Relaxed structures from a DFT study of SiI3N(C(CH3)(NCH3))(CH3) adsorbed on Si-terminated MnP-type RhSi(011) (axes b < a < c)

They can include metastable forms and reference structures, such as a clean host or a free molecule. Learned potentials proposed many of the starting structures, and made any amorphous part.

A slab (C4H9I3N2Rh48Si49), relaxed in rev-vdW-DF2 with the first 48 atoms held:
115
Lattice="13.2151 0 0 -5.5688 11.9845 0 0 0 27.5" pbc="T T F"
Si 12.645 1.027 6
Si 5.431 1.414 6
Si 7.949 4.023 6
Si 0.735 4.41 6
Si 3.253 7.019 6
Si 9.255 7.406 6
Si -1.443 10.016 6
Si 4.559 10.403 6
Rh 10.353 0.718 6.726
Rh 1.421 2.201 6.726
Rh 5.657 3.714 6.726
Rh 9.94 5.197 6.726
Rh 0.961 6.71 6.726
Rh 5.244 8.194 6.726
Rh -3.735 9.707 6.726
Rh 0.548 11.19 6.726
Rh 3.475 0.243 6.992
Rh 7.711 1.756 6.992
Rh -1.221 3.239 6.992
Rh 3.015 4.752 6.992
Rh 7.298 6.235 6.992
Rh -1.681 7.748 6.992
Rh 2.602 9.231 6.992
Rh 6.838 10.744 6.992
Si 3.701 2.543 7.718
Si 9.702 2.93 7.718
Si -0.995 5.539 7.718
Si 5.006 5.926 7.718
Si 7.524 8.535 7.718
Si 0.31 8.922 7.718
Si 2.828 11.531 7.718
Si -4.386 11.918 7.718
Si 0.161 2.173 8.795
Si 6.162 2.559 8.795
Si 8.68 5.169 8.795
Si 1.466 5.556 8.795
Si 3.984 8.165 8.795
Si -3.23 8.552 8.795
Si -0.712 11.161 8.795
Si 5.289 11.548 8.795
Rh 6.848 0.35 9.521
Rh 11.084 1.863 9.521
Rh 2.152 3.346 9.521
Rh 6.388 4.859 9.521
Rh -2.544 6.343 9.521
Rh 1.692 7.856 9.521
Rh 5.975 9.339 9.521
Rh -3.004 10.852 9.521
Rh 4.225 1.397 9.736
Rh 8.442 2.915 9.739
Rh -0.477 4.393 9.735
Rh 3.746 5.915 9.727
Rh 8.05 7.387 9.722
Rh -0.949 8.914 9.729
Rh 3.354 10.385 9.732
Rh 7.571 11.903 9.726
Si 9.126 0.704 10.48
Si 1.931 1.081 10.483
Si 4.429 3.704 10.481
Si 10.433 4.08 10.512
Si -0.268 6.701 10.475
Si 5.765 7.085 10.471
Si 8.246 9.695 10.48
Si 1.059 10.074 10.478
Si 11.728 0.777 11.645
Si 7.016 3.801 11.638
Si 5.623 0.467 11.666
Si 0.922 3.458 11.661
Si 9.441 6.446 11.664
Si 2.311 6.784 11.657
Si 4.787 9.428 11.693
Si -2.381 9.787 11.667
Rh 7.133 6.172 12.247
Rh 3.322 0.169 12.273
Rh 7.717 1.59 12.286
Rh -1.381 3.163 12.268
Rh 3.019 4.572 12.262
Rh -1.678 7.573 12.253
Rh 2.451 9.153 12.254
Rh 6.851 10.564 12.264
Rh 0.725 1.172 12.504
Rh 5.032 2.645 12.504
Rh 0.328 5.635 12.496
Rh 4.535 7.154 12.452
Rh 8.833 8.614 12.484
Rh -0.148 10.157 12.502
Rh 4.148 11.613 12.499
Rh 9.229 4.169 12.588
Si 9.984 1.917 13.012
Si 2.722 2.346 13.044
Si 5.246 4.96 13.027
Si 0.55 7.944 13.04
Si -4.158 10.937 13.037
Si 1.85 11.33 13.045
Si -1.957 5.338 13.056
Si 6.553 8.331 13.246
H 9.346 8.062 14.737
H 4.668 9.735 14.877
H 3.98 8.114 15.097
N 6.133 8.263 15.122
I 7.961 3.606 15.278
C 4.788 8.79 15.426
C 8.844 8.214 15.714
H 8.257 9.139 15.668
C 6.599 7.292 15.908
H 4.753 6.218 16.068
N 7.938 7.1 16.053
I -2.089 5.721 16.323
H -3.596 8.301 16.487
H 4.696 8.99 16.503
Si 8.673 5.576 16.679
C 5.644 6.431 16.675
H 6.096 5.48 16.98
H 5.322 6.943 17.598
I 8.311 5.483 19.144

A slab (C4H9I3N2Rh48Si49), relaxed in rev-vdW-DF2 with the first 48 atoms held:
115
Lattice="13.2151 0 0 -5.5688 11.9845 0 0 0 27.5" pbc="T T F"
Si 12.645 1.027 6
Si 5.431 1.414 6
Si 7.949 4.023 6
Si 0.735 4.41 6
Si 3.253 7.019 6
Si 9.255 7.406 6
Si -1.443 10.016 6
Si 4.559 10.403 6
Rh 10.353 0.718 6.726
Rh 1.421 2.201 6.726
Rh 5.657 3.714 6.726
Rh 9.94 5.197 6.726
Rh 0.961 6.71 6.726
Rh 5.244 8.194 6.726
Rh -3.735 9.707 6.726
Rh 0.548 11.19 6.726
Rh 3.475 0.243 6.992
Rh 7.711 1.756 6.992
Rh -1.221 3.239 6.992
Rh 3.015 4.752 6.992
Rh 7.298 6.235 6.992
Rh -1.681 7.748 6.992
Rh 2.602 9.231 6.992
Rh 6.838 10.744 6.992
Si 3.701 2.543 7.718
Si 9.702 2.93 7.718
Si -0.995 5.539 7.718
Si 5.006 5.926 7.718
Si 7.524 8.535 7.718
Si 0.31 8.922 7.718
Si 2.828 11.531 7.718
Si -4.386 11.918 7.718
Si 0.161 2.173 8.795
Si 6.162 2.559 8.795
Si 8.68 5.169 8.795
Si 1.466 5.556 8.795
Si 3.984 8.165 8.795
Si -3.23 8.552 8.795
Si -0.712 11.161 8.795
Si 5.289 11.548 8.795
Rh 6.848 0.35 9.521
Rh 11.084 1.863 9.521
Rh 2.152 3.346 9.521
Rh 6.388 4.859 9.521
Rh -2.544 6.343 9.521
Rh 1.692 7.856 9.521
Rh 5.975 9.339 9.521
Rh -3.004 10.852 9.521
Rh 4.222 1.397 9.718
Rh 8.444 2.916 9.734
Rh -0.472 4.393 9.734
Rh 3.744 5.915 9.731
Rh 8.048 7.393 9.73
Rh -0.952 8.915 9.734
Rh 3.35 10.383 9.729
Rh 7.568 11.908 9.732
Si 9.133 0.696 10.511
Si 1.93 1.083 10.471
Si 4.428 3.703 10.486
Si 10.449 4.079 10.481
Si -0.27 6.705 10.483
Si 5.752 7.079 10.477
Si 8.255 9.706 10.493
Si 1.061 10.072 10.468
Si 5.607 0.483 11.643
Si 11.704 0.787 11.66
Si 0.926 3.461 11.673
Si 7.01 3.796 11.663
Si 9.443 6.464 11.662
Si 2.317 6.793 11.661
Si 4.758 9.474 11.652
Si -2.424 9.81 11.685
Rh 3.317 0.184 12.227
Rh 7.715 1.59 12.275
Rh -1.378 3.164 12.269
Rh 3.015 4.58 12.269
Rh 7.137 6.166 12.253
Rh -1.683 7.587 12.273
Rh 2.447 9.17 12.262
Rh 6.864 10.566 12.282
Rh 0.716 1.154 12.484
Rh 5.018 2.65 12.51
Rh 9.238 4.175 12.502
Rh 0.322 5.644 12.502
Rh 4.541 7.176 12.494
Rh 8.845 8.63 12.492
Rh -0.165 10.157 12.472
Rh 4.15 11.636 12.58
Si 9.935 1.974 13.05
Si 5.243 4.958 13.046
Si -1.979 5.351 13.037
Si 0.548 7.953 13.036
Si 6.546 8.344 13.049
Si 1.805 11.354 13.019
Si 2.71 2.332 13.05
Si -4.139 10.95 13.26
H -1.706 11.052 14.582
H 12.161 0.093 14.662
N -3.694 10.672 15.124
H -1.966 9.416 15.24
C -2.249 10.476 15.347
I 4.05 10.382 15.469
C 12.654 0.127 15.644
H 0.366 0.71 15.557
C -4.506 10.32 16.107
N 7.415 10.758 16.151
H -1.952 10.849 16.337
H 11.989 0.621 16.371
I 6.43 7.424 16.619
Si 6.048 9.854 16.848
H -3.471 8.598 16.905
C -3.983 9.506 17.253
H -3.246 10.111 17.807
H 8.445 9.236 17.963
I 5.819 10.535 19.223

A slab (C4H9I3N2Rh48Si49), relaxed in rev-vdW-DF2 with the first 48 atoms held:
115
Lattice="13.2151 0 0 -5.5688 11.9845 0 0 0 27.5" pbc="T T F"
Si 12.645 1.027 6
Si 5.431 1.414 6
Si 7.949 4.023 6
Si 0.735 4.41 6
Si 3.253 7.019 6
Si 9.255 7.406 6
Si -1.443 10.016 6
Si 4.559 10.403 6
Rh 10.353 0.718 6.726
Rh 1.421 2.201 6.726
Rh 5.657 3.714 6.726
Rh 9.94 5.197 6.726
Rh 0.961 6.71 6.726
Rh 5.244 8.194 6.726
Rh -3.735 9.707 6.726
Rh 0.548 11.19 6.726
Rh 3.475 0.243 6.992
Rh 7.711 1.756 6.992
Rh -1.221 3.239 6.992
Rh 3.015 4.752 6.992
Rh 7.298 6.235 6.992
Rh -1.681 7.748 6.992
Rh 2.602 9.231 6.992
Rh 6.838 10.744 6.992
Si 3.701 2.543 7.718
Si 9.702 2.93 7.718
Si -0.995 5.539 7.718
Si 5.006 5.926 7.718
Si 7.524 8.535 7.718
Si 0.31 8.922 7.718
Si 2.828 11.531 7.718
Si -4.386 11.918 7.718
Si 0.161 2.173 8.795
Si 6.162 2.559 8.795
Si 8.68 5.169 8.795
Si 1.466 5.556 8.795
Si 3.984 8.165 8.795
Si -3.23 8.552 8.795
Si -0.712 11.161 8.795
Si 5.289 11.548 8.795
Rh 6.848 0.35 9.521
Rh 11.084 1.863 9.521
Rh 2.152 3.346 9.521
Rh 6.388 4.859 9.521
Rh -2.544 6.343 9.521
Rh 1.692 7.856 9.521
Rh 5.975 9.339 9.521
Rh -3.004 10.852 9.521
Rh 4.219 1.396 9.736
Rh 8.444 2.923 9.727
Rh -0.472 4.391 9.73
Rh 3.748 5.918 9.734
Rh 8.046 7.385 9.727
Rh -0.949 8.909 9.732
Rh 3.354 10.381 9.731
Rh 7.572 11.916 9.732
Si 9.125 0.708 10.459
Si 1.921 1.088 10.506
Si 4.431 3.707 10.484
Si 10.454 4.078 10.482
Si -0.263 6.698 10.484
Si 5.751 7.086 10.498
Si 8.241 9.704 10.454
Si 1.06 10.07 10.48
Si 5.606 0.464 11.658
Si 11.722 0.792 11.655
Si 0.93 3.462 11.664
Si 7.015 3.802 11.663
Si 9.442 6.442 11.655
Si 2.331 6.792 11.67
Si 4.785 9.423 11.694
Si -2.371 9.782 11.657
Rh 7.71 1.577 12.234
Rh 6.846 10.563 12.238
Rh 3.312 0.168 12.274
Rh -1.373 3.168 12.269
Rh 3.026 4.58 12.273
Rh 7.133 6.168 12.251
Rh -1.678 7.57 12.266
Rh 2.457 9.161 12.265
Rh 8.837 8.612 12.432
Rh 5.032 2.645 12.503
Rh 9.241 4.162 12.506
Rh 0.329 5.639 12.505
Rh 4.555 7.169 12.525
Rh -0.151 10.154 12.503
Rh 4.151 11.62 12.472
Rh 0.716 1.179 12.578
Si 9.93 1.944 13.01
Si 0.558 7.946 13.039
Si -4.149 10.904 13.016
Si 1.839 11.343 13.022
Si 2.741 2.348 13.051
Si 5.256 4.956 13.058
Si -1.975 5.341 13.05
Si 6.566 8.338 13.265
H 4.309 10.106 14.6
H 7.613 6.372 14.948
H 8.941 7.519 15.199
N 6.946 8.345 15.162
I -0.039 1.359 15.533
C 7.908 7.276 15.502
H 4.647 8.633 15.544
C 4.592 9.728 15.596
C 6.988 9.441 15.92
N 5.903 10.255 16.028
H -4.098 9.553 16.067
H 3.822 10.025 16.32
I 9.328 1.006 16.425
H 7.875 7.068 16.582
C 8.233 9.759 16.689
Si 5.957 11.911 16.736
H -4.941 10.804 17.014
H 8.297 9.135 17.595
I 6.296 11.688 19.192

A slab (C4H9I3N2Rh48Si49), relaxed in rev-vdW-DF2 with the first 48 atoms held:
115
Lattice="13.2151 0 0 -5.5688 11.9845 0 0 0 27.5" pbc="T T F"
Si 12.645 1.027 6
Si 5.431 1.414 6
Si 7.949 4.023 6
Si 0.735 4.41 6
Si 3.253 7.019 6
Si 9.255 7.406 6
Si -1.443 10.016 6
Si 4.559 10.403 6
Rh 10.353 0.718 6.726
Rh 1.421 2.201 6.726
Rh 5.657 3.714 6.726
Rh 9.94 5.197 6.726
Rh 0.961 6.71 6.726
Rh 5.244 8.194 6.726
Rh -3.735 9.707 6.726
Rh 0.548 11.19 6.726
Rh 3.475 0.243 6.992
Rh 7.711 1.756 6.992
Rh -1.221 3.239 6.992
Rh 3.015 4.752 6.992
Rh 7.298 6.235 6.992
Rh -1.681 7.748 6.992
Rh 2.602 9.231 6.992
Rh 6.838 10.744 6.992
Si 3.701 2.543 7.718
Si 9.702 2.93 7.718
Si -0.995 5.539 7.718
Si 5.006 5.926 7.718
Si 7.524 8.535 7.718
Si 0.31 8.922 7.718
Si 2.828 11.531 7.718
Si -4.386 11.918 7.718
Si 0.161 2.173 8.795
Si 6.162 2.559 8.795
Si 8.68 5.169 8.795
Si 1.466 5.556 8.795
Si 3.984 8.165 8.795
Si -3.23 8.552 8.795
Si -0.712 11.161 8.795
Si 5.289 11.548 8.795
Rh 6.848 0.35 9.521
Rh 11.084 1.863 9.521
Rh 2.152 3.346 9.521
Rh 6.388 4.859 9.521
Rh -2.544 6.343 9.521
Rh 1.692 7.856 9.521
Rh 5.975 9.339 9.521
Rh -3.004 10.852 9.521
Rh 4.223 1.394 9.728
Rh 8.441 2.92 9.732
Rh -0.474 4.393 9.718
Rh 3.748 5.912 9.734
Rh 8.047 7.389 9.734
Rh -0.951 8.911 9.732
Rh 3.352 10.389 9.73
Rh 7.567 11.912 9.734
Si 9.127 0.718 10.493
Si 1.934 1.084 10.467
Si 4.437 3.692 10.511
Si 10.449 4.079 10.472
Si -0.268 6.699 10.486
Si 5.753 7.075 10.481
Si 8.25 9.701 10.483
Si 1.056 10.075 10.477
Si 0.911 3.479 11.643
Si 5.631 0.486 11.653
Si 11.664 0.821 11.685
Si 7.008 3.783 11.66
Si 9.445 6.457 11.673
Si 2.313 6.792 11.663
Si 4.747 9.46 11.662
Si -2.379 9.789 11.661
Rh -1.379 3.179 12.228
Rh 3.32 0.182 12.261
Rh 7.736 1.577 12.283
Rh 3.019 4.586 12.275
Rh 7.141 6.16 12.269
Rh -1.681 7.576 12.269
Rh 2.441 9.162 12.253
Rh 6.837 10.582 12.272
Rh 0.708 1.169 12.471
Rh 9.235 4.15 12.484
Rh 0.322 5.646 12.51
Rh 4.542 7.171 12.502
Rh 8.842 8.64 12.502
Rh -0.155 10.172 12.494
Rh 4.149 11.625 12.491
Rh 5.022 2.648 12.581
Si 2.677 2.365 13.018
Si 5.239 4.971 13.049
Si 0.547 7.954 13.046
Si 6.541 8.347 13.037
Si -4.148 10.949 13.035
Si 1.85 11.34 13.05
Si -1.986 5.328 13.051
Si 9.949 1.961 13.261
H -0.831 2.038 14.581
H 7.483 3.108 14.665
N 10.394 1.675 15.123
H 12.111 0.403 15.233
C 11.837 1.464 15.345
I 4.92 1.442 15.478
C 7.974 3.134 15.648
H 8.907 3.708 15.565
C 9.579 1.326 16.106
N 8.29 1.776 16.152
H 12.138 1.831 16.336
H 7.313 3.632 16.375
I 1.699 10.436 16.612
Si 6.915 0.885 16.849
H 5.027 11.573 16.893
C 10.095 0.501 17.247
H 10.841 1.094 17.802
H 9.306 0.236 17.957
I 6.698 1.561 19.227

A slab (C4H9I3N2Rh48Si49), relaxed in rev-vdW-DF2 with the first 48 atoms held:
115
Lattice="13.2151 0 0 -5.5688 11.9845 0 0 0 27.5" pbc="T T F"
Si 12.645 1.027 6
Si 5.431 1.414 6
Si 7.949 4.023 6
Si 0.735 4.41 6
Si 3.253 7.019 6
Si 9.255 7.406 6
Si -1.443 10.016 6
Si 4.559 10.403 6
Rh 10.353 0.718 6.726
Rh 1.421 2.201 6.726
Rh 5.657 3.714 6.726
Rh 9.94 5.197 6.726
Rh 0.961 6.71 6.726
Rh 5.244 8.194 6.726
Rh -3.735 9.707 6.726
Rh 0.548 11.19 6.726
Rh 3.475 0.243 6.992
Rh 7.711 1.756 6.992
Rh -1.221 3.239 6.992
Rh 3.015 4.752 6.992
Rh 7.298 6.235 6.992
Rh -1.681 7.748 6.992
Rh 2.602 9.231 6.992
Rh 6.838 10.744 6.992
Si 3.701 2.543 7.718
Si 9.702 2.93 7.718
Si -0.995 5.539 7.718
Si 5.006 5.926 7.718
Si 7.524 8.535 7.718
Si 0.31 8.922 7.718
Si 2.828 11.531 7.718
Si -4.386 11.918 7.718
Si 0.161 2.173 8.795
Si 6.162 2.559 8.795
Si 8.68 5.169 8.795
Si 1.466 5.556 8.795
Si 3.984 8.165 8.795
Si -3.23 8.552 8.795
Si -0.712 11.161 8.795
Si 5.289 11.548 8.795
Rh 6.848 0.35 9.521
Rh 11.084 1.863 9.521
Rh 2.152 3.346 9.521
Rh 6.388 4.859 9.521
Rh -2.544 6.343 9.521
Rh 1.692 7.856 9.521
Rh 5.975 9.339 9.521
Rh -3.004 10.852 9.521
Rh 4.225 1.393 9.734
Rh 8.442 2.918 9.735
Rh -0.467 4.395 9.735
Rh 3.744 5.913 9.717
Rh 8.042 7.391 9.723
Rh -0.947 8.914 9.731
Rh 3.347 10.382 9.746
Rh 7.57 11.909 9.732
Si 9.119 0.711 10.484
Si 1.949 1.084 10.484
Si 4.426 3.697 10.477
Si 10.451 4.08 10.477
Si -0.268 6.702 10.472
Si 5.725 7.085 10.503
Si 8.257 9.696 10.481
Si 1.058 10.072 10.498
Si 2.327 6.786 11.63
Si 5.609 0.472 11.676
Si 11.7 0.791 11.654
Si 0.963 3.435 11.687
Si 7.007 3.784 11.665
Si 9.438 6.458 11.652
Si 4.758 9.459 11.654
Si -2.364 9.807 11.665
Rh 3.022 4.588 12.217
Rh 7.135 6.173 12.226
Rh 3.312 0.19 12.305
Rh 7.707 1.584 12.278
Rh -1.371 3.166 12.255
Rh -1.677 7.575 12.252
Rh 2.464 9.147 12.317
Rh 6.849 10.566 12.27
Rh 0.714 1.156 12.449
Rh 4.989 2.633 12.511
Rh 9.236 4.164 12.5
Rh 0.326 5.626 12.49
Rh 8.861 8.636 12.499
Rh -0.143 10.156 12.523
Rh 4.146 11.632 12.501
Rh 4.542 7.185 12.618
Si 9.944 1.956 13.037
Si 5.234 4.942 12.985
Si -1.979 5.344 13.03
Si 0.54 7.929 13.03
Si 6.579 8.339 13.041
Si -4.13 10.94 13.046
Si 1.843 11.343 13.057
Si 2.687 2.364 13.288
H 0.606 1.2 14.868
H -0.074 2.843 14.958
N 2.076 2.681 15.081
H 5.283 2.825 15.064
I 3.381 7.54 15.159
C 0.714 2.184 15.355
H 0.817 5.089 15.454
C 2.454 3.76 15.783
C 4.695 2.842 15.998
N 3.758 3.987 16.047
H 4.113 1.913 16.06
I 6.814 5.563 16.206
C 1.411 4.699 16.302
H 0.576 2.039 16.439
Si 4.371 5.607 16.63
H 5.382 2.912 16.852
H 1.827 5.537 16.87
H 0.725 4.162 16.974
I 3.975 5.606 19.108
